Relaxed structures from a DFT study of Re at the coincidence interface of Mo(110) with N-terminated WC-type TaN(0001)

They can include metastable forms and reference structures, such as a clean host or a free molecule. Learned potentials proposed many of the starting structures, and made any amorphous part.

A slab (Mo88N56ReTa42), relaxed in r2SCAN with the first 43 atoms held:
187
Lattice="0 7.7175 0 -13.6428 0 0 0 0 34.03" pbc="T T F"
Ta -7.311 0.34 13.397
Ta -13.247 1.516 13.412
Ta -2.503 2.002 13.376
Ta -5.38 2.527 13.371
Ta -8.296 3.112 13.43
Ta -0.578 4.255 13.393
Ta -3.467 4.739 13.373
Ta -6.343 5.292 13.394
Ta -12.262 6.477 13.447
Ta -1.54 6.986 13.381
Ta -4.421 7.488 13.366
Ta -10.272 0.92 13.471
Ta -11.268 3.704 13.487
Ta -9.288 5.874 13.455
N -6.949 1.996 14.668
N -7.91 4.771 14.691
N -5.987 6.945 14.685
N -8.869 7.511 14.684
N -12.034 0.483 14.808
N -1.248 0.929 14.797
N -4.09 1.382 14.767
N -9.873 2.564 14.752
N -13.005 3.226 14.801
N -2.207 3.646 14.785
N -5.044 4.138 14.751
N -0.305 5.943 14.792
N -3.147 6.373 14.777
N -10.993 5.407 14.867
Mo -2.553 1.939 16.229
Mo -5.4 2.187 16.242
Mo -0.736 4.326 16.245
Mo -3.5 4.634 16.224
Mo -1.613 6.983 16.233
Mo -4.436 7.294 16.222
Mo -13.432 1.659 16.27
Mo -9.119 4.539 16.331
Mo -6.352 4.677 16.347
Mo -12.505 6.724 16.314
Mo -10.798 1.793 16.408
Mo -8.129 2.03 16.39
Mo -9.86 7.12 16.394
Mo -7.203 7.239 16.376
Mo -11.783 4.179 16.456
N -1.131 0.95 6.517
N -4.055 1.507 6.498
N -6.982 2.057 6.526
N -12.826 3.148 6.547
N -2.105 3.709 6.507
N -5.031 4.264 6.503
N -7.957 4.81 6.543
N -0.157 5.908 6.531
N -3.079 6.466 6.499
N -6.007 7.019 6.512
N -11.853 0.389 6.557
N -9.905 2.596 6.564
N -10.879 5.35 6.565
N -8.931 7.561 6.554
Ta -2.457 2.037 7.53
Ta -5.387 2.59 7.528
Ta -3.432 4.795 7.524
Ta -6.365 5.344 7.542
Ta -1.482 6.996 7.541
Ta -4.41 7.552 7.521
Ta -7.344 0.38 7.556
Ta -10.27 0.921 7.597
Ta -13.181 1.476 7.572
Ta -8.321 3.133 7.576
Ta -11.241 3.676 7.599
Ta -0.509 4.237 7.557
Ta -9.296 5.885 7.591
Ta -12.211 6.433 7.588
N -1.173 0.915 9.124
N -4.11 1.458 9.104
N -7.05 2.009 9.132
N -2.151 3.668 9.113
N -5.091 4.213 9.109
N -8.026 4.767 9.15
N -0.197 5.879 9.139
N -3.129 6.421 9.106
N -6.071 6.968 9.118
N -11.9 0.367 9.166
N -9.968 2.568 9.173
N -12.867 3.125 9.156
N -10.934 5.325 9.175
N -8.999 7.526 9.162
Ta -7.361 0.352 10.521
Ta -13.203 1.473 10.536
Ta -2.483 2.011 10.494
Ta -5.409 2.554 10.493
Ta -8.336 3.112 10.542
Ta -0.534 4.226 10.519
Ta -3.458 4.762 10.489
Ta -6.385 5.311 10.509
Ta -1.508 6.977 10.504
Ta -4.433 7.515 10.487
Ta -10.284 0.916 10.566
Ta -11.256 3.676 10.572
Ta -9.31 5.872 10.559
Ta -12.229 6.434 10.555
N -4.101 1.441 11.929
N -2.164 3.663 11.944
N -5.073 4.197 11.937
N -3.132 6.407 11.933
N -6.044 6.954 11.939
N -11.914 0.385 12.007
N -1.191 0.92 11.956
N -7.022 2.002 11.95
N -9.959 2.572 12.016
N -12.886 3.145 11.994
N -8.001 4.765 11.974
N -10.94 5.336 12.027
N -0.218 5.894 11.973
N -8.982 7.523 11.99
Mo -0.846 0.586 18.5
Mo -6.306 0.713 18.495
Mo -3.576 0.688 18.473
Mo -1.766 3.2 18.494
Mo -7.241 3.283 18.494
Mo -4.483 3.281 18.481
Mo -13.588 5.703 18.544
Mo -8.166 5.829 18.526
Mo -2.665 5.806 18.477
Mo -5.401 5.856 18.477
Mo -11.802 0.552 18.596
Mo -9.062 0.661 18.606
Mo -12.705 3.113 18.62
Mo -9.973 3.196 18.626
Mo -10.877 5.729 18.613
Mo -5.418 1.985 20.739
Mo -2.688 1.955 20.732
Mo -3.602 4.542 20.726
Mo -4.503 7.123 20.73
Mo -1.785 7.086 20.742
Mo -13.615 1.925 20.776
Mo -10.867 1.919 20.821
Mo -8.128 1.943 20.79
Mo -11.796 4.488 20.812
Mo -9.036 4.501 20.798
Mo -6.319 4.55 20.759
Mo -0.881 4.512 20.762
Mo -12.7 7.064 20.787
Mo -9.953 7.064 20.804
Mo -7.218 7.102 20.769
Mo -3.605 0.649 22.945
Mo -11.793 0.644 23.012
Mo -0.881 0.647 22.983
Mo -9.043 0.656 23.011
Mo -6.321 0.657 22.983
Mo -12.701 3.217 23.01
Mo -9.964 3.223 23.013
Mo -7.223 3.243 23.013
Mo -4.509 3.221 22.967
Mo -1.798 3.227 22.979
Mo -13.618 5.793 22.999
Mo -10.869 5.794 23.021
Mo -8.138 5.808 23.019
Mo -5.431 5.784 22.979
Mo -2.698 5.797 22.964
Mo -13.618 1.935 25.248
Mo -8.14 1.921 25.192
Mo -5.433 1.966 25.203
Mo -2.69 1.962 25.18
Mo -3.624 4.543 25.229
Mo -0.882 4.516 25.235
Mo -9.965 7.06 25.231
Mo -7.192 7.074 25.25
Mo -4.499 7.09 25.152
Mo -1.795 7.101 25.233
Mo -10.867 1.909 25.267
Mo -11.793 4.5 25.251
Mo -9.03 4.48 25.256
Mo -6.314 4.508 25.271
Mo -12.704 7.078 25.255
Re -3.683 0.699 27.25
Mo -9.961 3.146 27.329
Mo -1.827 3.229 27.347
Mo -4.377 3.259 27.341
Mo -8.276 5.696 27.344
Mo -2.727 5.866 27.323
Mo -11.789 0.612 27.363
Mo -8.985 0.56 27.363
Mo -0.925 0.672 27.356
Mo -12.686 3.226 27.364
Mo -10.866 5.767 27.359
Mo -0.014 5.774 27.356
Mo -6.716 1.709 27.526
Mo -5.843 7.135 27.547

A slab (Mo88N56ReTa42), relaxed in r2SCAN with the first 43 atoms held:
187
Lattice="0 7.7175 0 -13.6428 0 0 0 0 34.03" pbc="T T F"
Ta -7.311 0.34 13.397
Ta -13.247 1.516 13.412
Ta -2.503 2.002 13.376
Ta -5.38 2.527 13.371
Ta -8.296 3.112 13.43
Ta -0.578 4.255 13.393
Ta -3.467 4.739 13.373
Ta -6.343 5.292 13.394
Ta -12.262 6.477 13.447
Ta -1.54 6.986 13.381
Ta -4.421 7.488 13.366
Ta -10.272 0.92 13.471
Ta -11.268 3.704 13.487
Ta -9.288 5.874 13.455
N -6.949 1.996 14.668
N -7.91 4.771 14.691
N -5.987 6.945 14.685
N -8.869 7.511 14.684
N -12.034 0.483 14.808
N -1.248 0.929 14.797
N -4.09 1.382 14.767
N -9.873 2.564 14.752
N -13.005 3.226 14.801
N -2.207 3.646 14.785
N -5.044 4.138 14.751
N -0.305 5.943 14.792
N -3.147 6.373 14.777
N -10.993 5.407 14.867
Mo -2.553 1.939 16.229
Mo -5.4 2.187 16.242
Mo -0.736 4.326 16.245
Mo -3.5 4.634 16.224
Mo -1.613 6.983 16.233
Mo -4.436 7.294 16.222
Mo -13.432 1.659 16.27
Mo -9.119 4.539 16.331
Mo -6.352 4.677 16.347
Mo -12.505 6.724 16.314
Mo -10.798 1.793 16.408
Mo -8.129 2.03 16.39
Mo -9.86 7.12 16.394
Mo -7.203 7.239 16.376
Mo -11.783 4.179 16.456
N -1.131 0.949 6.517
N -4.055 1.506 6.498
N -6.983 2.056 6.526
N -12.826 3.148 6.547
N -2.105 3.708 6.507
N -5.031 4.263 6.503
N -7.957 4.809 6.543
N -0.157 5.907 6.531
N -3.08 6.466 6.5
N -6.007 7.019 6.512
N -11.853 0.388 6.557
N -9.905 2.596 6.564
N -10.879 5.349 6.565
N -8.932 7.561 6.554
Ta -2.457 2.037 7.53
Ta -5.388 2.59 7.528
Ta -3.433 4.795 7.524
Ta -6.365 5.344 7.542
Ta -1.482 6.996 7.541
Ta -4.41 7.551 7.521
Ta -7.344 0.38 7.556
Ta -10.271 0.921 7.597
Ta -13.181 1.476 7.572
Ta -8.321 3.133 7.576
Ta -11.241 3.676 7.6
Ta -0.509 4.236 7.557
Ta -9.297 5.885 7.591
Ta -12.211 6.433 7.588
N -1.173 0.915 9.124
N -4.11 1.458 9.104
N -7.05 2.009 9.132
N -2.151 3.668 9.113
N -5.091 4.213 9.109
N -8.026 4.767 9.15
N -0.197 5.879 9.14
N -3.129 6.421 9.106
N -6.071 6.968 9.118
N -11.9 0.367 9.166
N -9.968 2.568 9.173
N -12.867 3.125 9.156
N -10.934 5.325 9.175
N -8.999 7.526 9.162
Ta -7.361 0.352 10.521
Ta -13.203 1.473 10.536
Ta -2.483 2.011 10.494
Ta -5.409 2.554 10.493
Ta -8.336 3.112 10.542
Ta -0.534 4.226 10.519
Ta -3.458 4.762 10.489
Ta -6.385 5.311 10.509
Ta -1.508 6.977 10.504
Ta -4.433 7.515 10.487
Ta -10.284 0.916 10.566
Ta -11.256 3.676 10.572
Ta -9.31 5.872 10.559
Ta -12.229 6.434 10.555
N -4.101 1.441 11.929
N -2.164 3.663 11.944
N -5.073 4.197 11.937
N -3.132 6.407 11.933
N -6.044 6.954 11.939
N -11.914 0.385 12.007
N -1.191 0.92 11.956
N -7.022 2.002 11.95
N -9.959 2.572 12.016
N -12.886 3.145 11.994
N -8.001 4.765 11.974
N -10.94 5.336 12.027
N -0.218 5.893 11.973
N -8.982 7.523 11.99
Mo -0.847 0.586 18.5
Mo -6.305 0.712 18.496
Mo -3.575 0.688 18.474
Mo -1.766 3.2 18.496
Mo -7.239 3.283 18.494
Mo -4.484 3.28 18.481
Mo -13.59 5.704 18.544
Mo -8.165 5.828 18.526
Mo -2.665 5.805 18.478
Mo -5.399 5.855 18.477
Mo -11.803 0.552 18.596
Mo -9.06 0.661 18.604
Mo -12.706 3.114 18.619
Mo -9.973 3.195 18.626
Mo -10.877 5.729 18.611
Mo -5.415 1.984 20.741
Mo -2.688 1.954 20.736
Mo -3.6 4.542 20.73
Mo -4.5 7.121 20.735
Mo -1.786 7.088 20.745
Mo -13.617 1.925 20.778
Mo -10.867 1.919 20.815
Mo -8.127 1.942 20.789
Mo -11.796 4.487 20.809
Mo -9.033 4.502 20.795
Mo -6.316 4.547 20.761
Mo -0.883 4.511 20.761
Mo -12.701 7.064 20.786
Mo -9.952 7.063 20.8
Mo -7.213 7.102 20.768
Mo -11.79 0.643 23.008
Mo -3.602 0.648 22.957
Mo -0.88 0.645 22.988
Mo -9.038 0.662 23
Mo -6.32 0.658 22.982
Mo -12.704 3.212 23.003
Mo -9.965 3.224 23.007
Mo -7.22 3.247 23.009
Mo -4.507 3.221 22.977
Mo -1.799 3.222 22.986
Mo -13.619 5.791 22.998
Mo -10.866 5.793 23.014
Mo -8.138 5.809 23.015
Mo -5.426 5.789 22.985
Mo -2.695 5.795 22.969
Mo -8.149 1.926 25.182
Mo -5.432 1.958 25.208
Mo -2.689 1.957 25.202
Mo -11.791 4.498 25.235
Mo -3.622 4.542 25.229
Mo -0.876 4.517 25.236
Mo -12.701 7.082 25.247
Mo -9.959 7.063 25.223
Mo -7.192 7.069 25.247
Mo -4.496 7.096 25.162
Mo -1.793 7.104 25.248
Mo -13.607 1.939 25.252
Mo -10.863 1.91 25.265
Mo -9.022 4.479 25.253
Mo -6.319 4.517 25.273
Mo -3.696 0.703 27.338
Mo -9.958 3.155 27.335
Mo -1.81 3.243 27.344
Mo -4.422 3.279 27.31
Re -10.877 5.776 27.281
Mo -2.709 5.86 27.316
Mo -8.997 0.547 27.36
Mo -11.777 0.591 27.378
Mo -0.88 0.685 27.354
Mo -12.662 3.26 27.361
Mo -8.299 5.687 27.368
Mo -13.624 5.786 27.369
Mo -6.765 1.76 27.515
Mo -5.895 7.157 27.535

A slab (Mo88N56ReTa42), relaxed in r2SCAN with the first 43 atoms held:
187
Lattice="0 7.7175 0 -13.6428 0 0 0 0 34.03" pbc="T T F"
Ta -7.311 0.34 13.397
Ta -13.247 1.516 13.412
Ta -2.503 2.002 13.376
Ta -5.38 2.527 13.371
Ta -8.296 3.112 13.43
Ta -0.578 4.255 13.393
Ta -3.467 4.739 13.373
Ta -6.343 5.292 13.394
Ta -12.262 6.477 13.447
Ta -1.54 6.986 13.381
Ta -4.421 7.488 13.366
Ta -10.272 0.92 13.471
Ta -11.268 3.704 13.487
Ta -9.288 5.874 13.455
N -6.949 1.996 14.668
N -7.91 4.771 14.691
N -5.987 6.945 14.685
N -8.869 7.511 14.684
N -12.034 0.483 14.808
N -1.248 0.929 14.797
N -4.09 1.382 14.767
N -9.873 2.564 14.752
N -13.005 3.226 14.801
N -2.207 3.646 14.785
N -5.044 4.138 14.751
N -0.305 5.943 14.792
N -3.147 6.373 14.777
N -10.993 5.407 14.867
Mo -2.553 1.939 16.229
Mo -5.4 2.187 16.242
Mo -0.736 4.326 16.245
Mo -3.5 4.634 16.224
Mo -1.613 6.983 16.233
Mo -4.436 7.294 16.222
Mo -13.432 1.659 16.27
Mo -9.119 4.539 16.331
Mo -6.352 4.677 16.347
Mo -12.505 6.724 16.314
Mo -10.798 1.793 16.408
Mo -8.129 2.03 16.39
Mo -9.86 7.12 16.394
Mo -7.203 7.239 16.376
Mo -11.783 4.179 16.456
N -1.132 0.95 6.517
N -4.056 1.506 6.498
N -6.983 2.056 6.526
N -12.827 3.148 6.546
N -2.106 3.709 6.506
N -5.032 4.263 6.503
N -7.958 4.809 6.542
N -0.158 5.908 6.531
N -3.08 6.467 6.499
N -6.008 7.019 6.512
N -11.854 0.388 6.556
N -9.906 2.596 6.564
N -10.88 5.349 6.565
N -8.932 7.561 6.554
Ta -2.457 2.037 7.529
Ta -5.388 2.59 7.528
Ta -3.433 4.795 7.524
Ta -6.365 5.345 7.542
Ta -1.482 6.996 7.541
Ta -4.41 7.552 7.521
Ta -7.344 0.38 7.556
Ta -10.271 0.921 7.597
Ta -13.181 1.476 7.572
Ta -8.321 3.133 7.576
Ta -11.241 3.676 7.599
Ta -0.509 4.236 7.557
Ta -9.297 5.885 7.591
Ta -12.211 6.433 7.587
N -1.173 0.915 9.124
N -4.109 1.458 9.104
N -7.05 2.01 9.132
N -2.151 3.668 9.113
N -5.091 4.213 9.109
N -8.026 4.768 9.149
N -0.197 5.879 9.139
N -3.129 6.421 9.106
N -6.071 6.968 9.118
N -11.9 0.367 9.166
N -9.968 2.568 9.173
N -12.867 3.125 9.156
N -10.934 5.325 9.175
N -8.999 7.526 9.162
Ta -7.361 0.352 10.521
Ta -13.203 1.473 10.536
Ta -2.483 2.011 10.493
Ta -5.409 2.554 10.493
Ta -8.336 3.112 10.542
Ta -0.533 4.226 10.519
Ta -3.458 4.762 10.489
Ta -6.385 5.311 10.509
Ta -1.508 6.977 10.504
Ta -4.433 7.515 10.487
Ta -10.284 0.916 10.566
Ta -11.256 3.676 10.572
Ta -9.31 5.872 10.558
Ta -12.229 6.434 10.555
N -4.101 1.441 11.929
N -2.164 3.663 11.944
N -5.073 4.197 11.937
N -3.132 6.407 11.933
N -6.044 6.954 11.939
N -11.914 0.385 12.007
N -1.191 0.92 11.956
N -7.023 2.002 11.95
N -9.959 2.572 12.016
N -12.886 3.145 11.994
N -8.001 4.765 11.974
N -10.94 5.336 12.027
N -0.218 5.894 11.973
N -8.981 7.523 11.99
Mo -0.849 0.585 18.501
Mo -6.306 0.711 18.495
Mo -3.578 0.686 18.474
Mo -1.77 3.197 18.495
Mo -7.242 3.281 18.495
Mo -4.485 3.279 18.482
Mo -13.592 5.701 18.543
Mo -8.167 5.826 18.525
Mo -2.667 5.804 18.479
Mo -5.403 5.853 18.478
Mo -11.805 0.549 18.594
Mo -9.063 0.659 18.605
Mo -12.709 3.111 18.62
Mo -9.975 3.193 18.624
Mo -10.879 5.727 18.612
Mo -5.42 1.978 20.743
Mo -2.693 1.951 20.737
Mo -3.607 4.537 20.731
Mo -4.505 7.117 20.736
Mo -1.792 7.081 20.744
Mo -13.623 1.919 20.775
Mo -10.871 1.914 20.816
Mo -8.13 1.938 20.788
Mo -11.801 4.482 20.807
Mo -9.038 4.496 20.797
Mo -6.321 4.544 20.762
Mo -0.886 4.507 20.763
Mo -12.705 7.059 20.785
Mo -9.956 7.058 20.799
Mo -7.219 7.097 20.771
Mo -11.798 0.634 23.004
Mo -3.611 0.641 22.957
Mo -0.887 0.639 22.984
Mo -9.048 0.652 23.005
Mo -6.326 0.651 22.985
Mo -12.707 3.209 23.006
Mo -9.969 3.221 23.003
Mo -7.227 3.239 23.013
Mo -4.513 3.215 22.979
Mo -1.806 3.213 22.986
Mo -13.628 5.779 22.993
Mo -10.874 5.786 23.015
Mo -8.143 5.804 23.017
Mo -5.434 5.783 22.988
Mo -2.701 5.788 22.97
Mo -13.621 1.933 25.242
Mo -8.156 1.915 25.183
Mo -2.695 1.944 25.206
Mo -5.442 1.952 25.214
Mo -11.796 4.494 25.249
Mo -3.631 4.536 25.23
Mo -0.882 4.504 25.24
Mo -9.969 7.046 25.225
Mo -12.711 7.064 25.238
Mo -7.206 7.07 25.25
Mo -4.501 7.088 25.165
Mo -1.8 7.1 25.243
Mo -10.869 1.904 25.252
Mo -9.039 4.473 25.259
Mo -6.326 4.507 25.273
Re -11.79 0.599 27.285
Mo -3.698 0.696 27.343
Mo -9.982 3.118 27.326
Mo -1.812 3.226 27.339
Mo -4.427 3.271 27.31
Mo -8.276 5.688 27.343
Mo -2.709 5.857 27.317
Mo -9.012 0.54 27.379
Mo -0.869 0.679 27.365
Mo -12.675 3.212 27.373
Mo -10.884 5.778 27.365
Mo -0.001 5.783 27.357
Mo -6.782 1.749 27.516
Mo -5.894 7.149 27.534

A slab (Mo89N56ReTa42), relaxed in r2SCAN with the first 43 atoms held:
188
Lattice="0 7.7175 0 -13.6428 0 0 0 0 34.03" pbc="T T F"
Ta -7.311 0.34 13.397
Ta -13.247 1.516 13.412
Ta -2.503 2.002 13.376
Ta -5.38 2.527 13.371
Ta -8.296 3.112 13.43
Ta -0.578 4.255 13.393
Ta -3.467 4.739 13.373
Ta -6.343 5.292 13.394
Ta -12.262 6.477 13.447
Ta -1.54 6.986 13.381
Ta -4.421 7.488 13.366
Ta -10.272 0.92 13.471
Ta -11.268 3.704 13.487
Ta -9.288 5.874 13.455
N -6.949 1.996 14.668
N -7.91 4.771 14.691
N -5.987 6.945 14.685
N -8.869 7.511 14.684
N -12.034 0.483 14.808
N -1.248 0.929 14.797
N -4.09 1.382 14.767
N -9.873 2.564 14.752
N -13.005 3.226 14.801
N -2.207 3.646 14.785
N -5.044 4.138 14.751
N -0.305 5.943 14.792
N -3.147 6.373 14.777
N -10.993 5.407 14.867
Mo -2.553 1.939 16.229
Mo -5.4 2.187 16.242
Mo -0.736 4.326 16.245
Mo -3.5 4.634 16.224
Mo -1.613 6.983 16.233
Mo -4.436 7.294 16.222
Mo -13.432 1.659 16.27
Mo -9.119 4.539 16.331
Mo -6.352 4.677 16.347
Mo -12.505 6.724 16.314
Mo -10.798 1.793 16.408
Mo -8.129 2.03 16.39
Mo -9.86 7.12 16.394
Mo -7.203 7.239 16.376
Mo -11.783 4.179 16.456
Re -11.53 2.047 5.607
N -11.871 0.38 6.356
N -9.923 2.59 6.355
N -12.844 3.134 6.356
N -1.137 0.952 6.489
N -4.09 1.512 6.507
N -7.02 2.023 6.511
N -2.111 3.711 6.485
N -5.033 4.27 6.518
N -8.001 4.796 6.518
N -10.909 5.33 6.513
N -0.176 5.889 6.489
N -3.106 6.471 6.491
N -6.017 7.002 6.516
N -8.982 7.574 6.527
Ta -7.377 0.374 7.523
Ta -2.425 2.044 7.499
Ta -5.428 2.605 7.534
Ta -3.408 4.793 7.493
Ta -9.334 5.876 7.521
Ta -1.436 6.987 7.493
Ta -4.411 7.553 7.501
Ta -8.32 3.13 7.605
Ta -0.483 4.234 7.61
Ta -6.407 5.312 7.556
Ta -12.215 6.402 7.597
Ta -10.251 0.9 7.705
Ta -13.206 1.459 7.677
Ta -11.256 3.72 7.707
N -11.894 0.375 9.146
N -1.17 0.917 9.128
N -4.109 1.452 9.096
N -7.048 2.025 9.126
N -12.862 3.124 9.149
N -2.132 3.675 9.104
N -5.097 4.205 9.117
N -8.01 4.753 9.145
N -0.189 5.866 9.132
N -3.134 6.416 9.1
N -6.08 6.963 9.109
N -9.966 2.575 9.156
N -10.938 5.338 9.184
N -8.993 7.533 9.17
Ta -7.356 0.353 10.515
Ta -13.205 1.472 10.545
Ta -2.486 2.01 10.487
Ta -5.407 2.552 10.494
Ta -8.332 3.114 10.542
Ta -0.534 4.225 10.522
Ta -3.461 4.761 10.481
Ta -6.383 5.31 10.51
Ta -9.304 5.874 10.549
Ta -1.513 6.975 10.493
Ta -4.434 7.513 10.48
Ta -10.28 0.917 10.575
Ta -11.254 3.68 10.582
Ta -12.23 6.438 10.553
N -4.1 1.439 11.928
N -7.022 2.002 11.949
N -2.166 3.661 11.94
N -5.072 4.196 11.937
N -3.133 6.406 11.928
N -6.043 6.955 11.938
N -11.914 0.385 12.009
N -1.195 0.918 11.953
N -9.958 2.573 12.018
N -12.885 3.146 11.996
N -8.001 4.766 11.971
N -10.939 5.34 12.025
N -0.218 5.895 11.97
N -8.979 7.522 11.988
Mo -0.847 0.585 18.5
Mo -6.305 0.711 18.495
Mo -3.575 0.686 18.474
Mo -1.766 3.198 18.495
Mo -7.24 3.281 18.494
Mo -4.483 3.278 18.48
Mo -13.59 5.702 18.544
Mo -8.165 5.826 18.525
Mo -2.665 5.804 18.477
Mo -5.4 5.854 18.477
Mo -11.803 0.549 18.596
Mo -9.061 0.66 18.605
Mo -12.706 3.111 18.619
Mo -9.974 3.194 18.625
Mo -10.878 5.727 18.611
Mo -5.416 1.979 20.74
Mo -2.688 1.951 20.735
Mo -3.601 4.538 20.729
Mo -4.501 7.118 20.733
Mo -1.786 7.083 20.745
Mo -13.617 1.921 20.777
Mo -10.868 1.915 20.818
Mo -8.128 1.938 20.788
Mo -11.797 4.484 20.81
Mo -9.035 4.498 20.796
Mo -6.318 4.544 20.76
Mo -0.881 4.508 20.762
Mo -12.701 7.061 20.787
Mo -9.954 7.06 20.801
Mo -7.216 7.098 20.768
Mo -11.792 0.638 23.009
Mo -3.605 0.644 22.955
Mo -0.881 0.643 22.985
Mo -9.044 0.653 23.004
Mo -6.321 0.652 22.98
Mo -12.702 3.212 23.008
Mo -9.966 3.22 23.009
Mo -7.221 3.239 23.009
Mo -4.508 3.215 22.973
Mo -1.799 3.218 22.983
Mo -13.619 5.787 22.999
Mo -10.868 5.789 23.018
Mo -8.139 5.804 23.014
Mo -5.427 5.783 22.981
Mo -2.694 5.79 22.965
Mo -13.611 1.934 25.245
Mo -8.147 1.919 25.179
Mo -5.436 1.949 25.213
Mo -2.692 1.95 25.199
Mo -11.788 4.499 25.249
Mo -3.624 4.535 25.223
Mo -0.879 4.51 25.234
Mo -9.965 7.057 25.229
Mo -7.198 7.064 25.234
Mo -4.495 7.088 25.156
Mo -1.796 7.101 25.241
Mo -10.865 1.905 25.264
Mo -9.028 4.475 25.252
Mo -6.317 4.506 25.267
Mo -12.702 7.073 25.25
Mo -3.686 0.704 27.341
Mo -9.956 3.147 27.327
Mo -1.813 3.23 27.341
Mo -4.412 3.284 27.315
Mo -8.248 5.697 27.335
Mo -2.718 5.852 27.312
Mo -11.785 0.611 27.364
Mo -8.978 0.558 27.359
Mo -0.891 0.674 27.356
Mo -12.673 3.231 27.362
Mo -10.863 5.77 27.354
Mo -0.004 5.775 27.357
Mo -6.753 1.769 27.52
Mo -5.88 7.165 27.526
